Relaxed surfaces of MoSi2 (I4/mmm)

Miller indices refer to the conventional cell with roughly a = 3.2 Å, c = 7.8 Å. A slab's termination, or an adsorbate's site, needn't be the most stable one. Unless it was free, the lattice is the bulk crystal's, which may come from another functional.

A (001) slab with H2O added as an adsorbate (H2Mo12OSi24), relaxed in r2SCAN with the first 20 atoms held:
39
Lattice="6.4034 0 0 0 6.4034 0 0 0 24.9738" pbc="T T F"
Si 0 0 6.144
Si 3.202 0 6.144
Si 0 3.202 6.144
Si 3.202 3.202 6.144
Mo 1.601 1.601 7.353
Mo 4.803 1.601 7.353
Mo 1.601 4.803 7.353
Mo 4.803 4.803 7.353
Si 0 0 8.634
Si 3.202 0 8.634
Si 0 3.202 8.634
Si 3.202 3.202 8.634
Si 1.601 1.601 9.936
Si 4.803 1.601 9.936
Si 1.601 4.803 9.936
Si 4.803 4.803 9.936
Mo 0 0 11.237
Mo 3.202 0 11.237
Mo 0 3.202 11.237
Mo 3.202 3.202 11.237
Si 1.601 1.602 12.534
Si 4.803 1.6 12.534
Si 1.603 4.8 12.534
Si 4.802 4.802 12.534
Si 3.209 3.194 13.83
Si 0.004 6.399 13.792
Si 0.002 3.204 13.879
Si 3.199 6.401 13.878
Mo 1.591 1.593 15.126
Mo 4.814 1.589 15.123
Mo 1.6 4.803 15.111
Mo 4.81 4.812 15.126
Si 6.402 0.001 16.255
Si 3.216 3.187 16.287
Si 3.203 0.02 16.461
Si 6.384 3.201 16.463
O 0.248 6.147 18.198
H 0.111 5.178 18.282
H 1.217 6.278 18.287

A (001) slab with H2O added as an adsorbate (H2Mo12OSi24), relaxed in r2SCAN with the first 20 atoms held:
39
Lattice="6.4034 0 0 0 6.4034 0 0 0 24.9738" pbc="T T F"
Si 0 0 6.144
Si 3.202 0 6.144
Si 0 3.202 6.144
Si 3.202 3.202 6.144
Mo 1.601 1.601 7.353
Mo 4.803 1.601 7.353
Mo 1.601 4.803 7.353
Mo 4.803 4.803 7.353
Si 0 0 8.634
Si 3.202 0 8.634
Si 0 3.202 8.634
Si 3.202 3.202 8.634
Si 1.601 1.601 9.936
Si 4.803 1.601 9.936
Si 1.601 4.803 9.936
Si 4.803 4.803 9.936
Mo 0 0 11.237
Mo 3.202 0 11.237
Mo 0 3.202 11.237
Mo 3.202 3.202 11.237
Si 1.601 1.6 12.534
Si 4.803 1.6 12.534
Si 1.601 4.804 12.534
Si 4.803 4.803 12.534
Si 3.203 0.001 13.84
Si 6.402 0.001 13.84
Si -0.001 3.203 13.837
Si 3.202 3.203 13.837
Mo 1.601 1.603 15.117
Mo 4.803 1.602 15.118
Mo 1.601 4.804 15.115
Mo 4.803 4.801 15.121
Si 0 0.003 16.335
Si 3.202 0.003 16.335
Si 0.005 3.2 16.325
Si 3.196 3.2 16.325
H 0.844 4.985 19.198
H 2.358 4.985 19.198
O 1.601 4.407 19.333

A (001) slab with NH3 added as an adsorbate (H3Mo12NSi24), relaxed in r2SCAN with the first 20 atoms held:
40
Lattice="6.4034 0 0 0 6.4034 0 0 0 24.9738" pbc="T T F"
Si 0 0 6.144
Si 3.202 0 6.144
Si 0 3.202 6.144
Si 3.202 3.202 6.144
Mo 1.601 1.601 7.353
Mo 4.803 1.601 7.353
Mo 1.601 4.803 7.353
Mo 4.803 4.803 7.353
Si 0 0 8.634
Si 3.202 0 8.634
Si 0 3.202 8.634
Si 3.202 3.202 8.634
Si 1.601 1.601 9.936
Si 4.803 1.601 9.936
Si 1.601 4.803 9.936
Si 4.803 4.803 9.936
Mo 0 0 11.237
Mo 3.202 0 11.237
Mo 0 3.202 11.237
Mo 3.202 3.202 11.237
Si 1.6 1.601 12.533
Si 4.803 1.602 12.534
Si 1.601 4.803 12.533
Si 4.802 4.802 12.533
Si 3.204 0.002 13.792
Si 0.002 3.204 13.831
Si 6.402 0 13.877
Si 3.201 3.2 13.877
Mo 1.607 1.592 15.122
Mo 4.797 1.595 15.124
Mo 1.61 4.812 15.122
Mo 4.794 4.809 15.122
Si 3.204 0.002 16.265
Si 0.003 3.205 16.289
Si 3.193 3.203 16.46
Si 0.001 6.395 16.46
N 3.245 0.043 18.223
H 3.014 0.991 18.517
H 4.193 6.215 18.517
H 2.577 5.779 18.6
